Relaxed structures from a DFT study of CHCHCHCH adsorbed on N/Ti-terminated TiN(100)

They can include metastable forms and reference structures, such as a clean host or a free molecule. Learned potentials proposed many of the starting structures, and made any amorphous part.

A slab (C4H4N48Ti48), relaxed in rev-vdW-DF2 with the first 48 atoms held:
104
Lattice="10.7848 0 0 -4.148 9.9552 0 0 0 25" pbc="T T F"
N 0.01 0 6
Ti 2.084 0.415 6
N 4.158 0.83 6
Ti 6.232 1.244 6
N 8.306 1.659 6
Ti -0.405 2.074 6
N 1.669 2.489 6
Ti 3.743 2.904 6
N 5.817 3.318 6
Ti 7.891 3.733 6
N -0.82 4.148 6
Ti 1.254 4.563 6
N 3.328 4.978 6
Ti 5.402 5.392 6
N 7.476 5.807 6
Ti -1.234 6.222 6
N 0.84 6.637 6
Ti 2.914 7.052 6
N 4.988 7.466 6
Ti 7.062 7.881 6
N -1.649 8.296 6
Ti 0.425 8.711 6
N 2.499 9.126 6
Ti 4.573 9.54 6
Ti 0.01 0 8.115
N 2.084 0.415 8.115
Ti 4.158 0.83 8.115
N 6.232 1.244 8.115
Ti 8.306 1.659 8.115
N -0.405 2.074 8.115
Ti 1.669 2.489 8.115
N 3.743 2.904 8.115
Ti 5.817 3.318 8.115
N 7.891 3.733 8.115
Ti -0.82 4.148 8.115
N 1.254 4.563 8.115
Ti 3.328 4.978 8.115
N 5.402 5.392 8.115
Ti 7.476 5.807 8.115
N -1.234 6.222 8.115
Ti 0.84 6.637 8.115
N 2.914 7.052 8.115
Ti 4.988 7.466 8.115
N 7.062 7.881 8.115
Ti -1.649 8.296 8.115
N 0.425 8.711 8.115
Ti 2.499 9.126 8.115
N 4.573 9.54 8.115
Ti 2.083 0.457 10.22
N 4.154 0.832 10.241
Ti 6.223 1.235 10.223
Ti -0.376 2.117 10.225
N 1.667 2.49 10.248
Ti 3.703 2.888 10.22
N 5.817 3.318 10.246
Ti 7.931 3.749 10.22
N -0.817 4.146 10.248
Ti 1.225 4.519 10.225
Ti 5.411 5.401 10.223
N 7.48 5.805 10.241
Ti -1.233 6.179 10.219
Ti 2.918 7.059 10.227
N 4.988 7.466 10.243
Ti 7.057 7.87 10.223
N -1.649 8.296 10.246
Ti 0.43 8.722 10.223
N 2.499 9.126 10.243
Ti 4.568 9.533 10.227
N 0.009 0.007 10.251
N 8.312 1.661 10.251
N 3.322 4.975 10.251
N 0.84 6.63 10.251
Ti 4.156 0.831 12.235
Ti 8.302 1.661 12.241
Ti 5.817 3.318 12.226
Ti 3.332 4.976 12.241
Ti 7.478 5.806 12.235
Ti 0.836 6.639 12.241
Ti 4.988 7.466 12.241
Ti -1.649 8.295 12.226
Ti 2.498 9.126 12.24
Ti -4.135 9.952 12.241
N 2.087 0.398 12.349
N 7.875 3.729 12.349
N 6.233 1.248 12.384
N -0.411 2.065 12.356
N 3.758 2.907 12.35
N 1.26 4.571 12.358
N 5.401 5.388 12.384
N -1.237 6.237 12.35
N 2.912 7.049 12.387
N 7.065 7.883 12.384
N 0.421 8.708 12.384
N 4.574 9.543 12.387
Ti 1.655 2.498 12.497
Ti -0.806 4.138 12.497
C 1.757 2.42 14.609
C -0.918 4.202 14.609
H 2.633 1.836 14.954
H -1.794 4.785 14.953
C 1.019 2.9 15.651
C -0.19 3.707 15.65
H 1.362 2.663 16.67
H -0.541 3.933 16.67

A slab (C4H4N48Ti48), relaxed in rev-vdW-DF2 with the first 48 atoms held:
104
Lattice="10.7848 0 0 -4.148 9.9552 0 0 0 25" pbc="T T F"
N 0.01 0 6
Ti 2.084 0.415 6
N 4.158 0.83 6
Ti 6.232 1.244 6
N 8.306 1.659 6
Ti -0.405 2.074 6
N 1.669 2.489 6
Ti 3.743 2.904 6
N 5.817 3.318 6
Ti 7.891 3.733 6
N -0.82 4.148 6
Ti 1.254 4.563 6
N 3.328 4.978 6
Ti 5.402 5.392 6
N 7.476 5.807 6
Ti -1.234 6.222 6
N 0.84 6.637 6
Ti 2.914 7.052 6
N 4.988 7.466 6
Ti 7.062 7.881 6
N -1.649 8.296 6
Ti 0.425 8.711 6
N 2.499 9.126 6
Ti 4.573 9.54 6
Ti 0.01 0 8.115
N 2.084 0.415 8.115
Ti 4.158 0.83 8.115
N 6.232 1.244 8.115
Ti 8.306 1.659 8.115
N -0.405 2.074 8.115
Ti 1.669 2.489 8.115
N 3.743 2.904 8.115
Ti 5.817 3.318 8.115
N 7.891 3.733 8.115
Ti -0.82 4.148 8.115
N 1.254 4.563 8.115
Ti 3.328 4.978 8.115
N 5.402 5.392 8.115
Ti 7.476 5.807 8.115
N -1.234 6.222 8.115
Ti 0.84 6.637 8.115
N 2.914 7.052 8.115
Ti 4.988 7.466 8.115
N 7.062 7.881 8.115
Ti -1.649 8.296 8.115
N 0.425 8.711 8.115
Ti 2.499 9.126 8.115
N 4.573 9.54 8.115
N 0.006 0.001 10.236
Ti 2.098 0.393 10.221
N 8.297 1.656 10.25
Ti -0.412 2.074 10.223
N 1.667 2.494 10.241
Ti 3.747 2.892 10.226
N 5.818 3.309 10.25
Ti 7.888 3.729 10.226
Ti 1.254 4.595 10.218
N 3.331 4.975 10.236
Ti 5.405 5.386 10.223
Ti -1.213 6.254 10.231
Ti 2.888 7.056 10.221
N 4.993 7.466 10.241
Ti 7.091 7.893 10.218
Ti 0.408 8.686 10.204
Ti 4.561 9.54 10.226
N 4.156 0.822 10.265
Ti 6.217 1.222 10.254
N -0.821 4.157 10.251
N 7.485 5.81 10.251
N 0.841 6.638 10.265
N -1.649 8.298 10.265
N 2.493 9.121 10.265
Ti 0.003 0.006 12.224
Ti 8.296 1.648 12.246
Ti 1.667 2.5 12.223
Ti 5.811 3.305 12.246
Ti -0.815 4.153 12.244
Ti 3.337 4.974 12.224
Ti 7.48 5.813 12.244
Ti 4.999 7.468 12.223
N 0.426 8.712 12.2
N 2.025 0.462 12.269
Ti 4.138 0.792 12.333
N 2.98 7.015 12.269
Ti 2.472 9.092 12.333
N 6.23 1.242 12.398
N -0.413 2.081 12.384
N 3.735 2.893 12.393
N 7.892 3.734 12.386
N 1.257 4.572 12.388
N 5.413 5.387 12.384
N -1.228 6.231 12.408
N 7.069 7.887 12.388
N 4.567 9.528 12.393
Ti 0.849 6.671 12.452
Ti -1.622 8.318 12.452
C 1.576 7.549 14.323
C -1.09 9.327 14.323
H 2.266 0.043 14.7
H 2.501 7.076 14.7
C 1.333 8.756 14.944
C 0.117 9.567 14.944
H 4.305 0.417 15.695
H 2.062 9.102 15.695
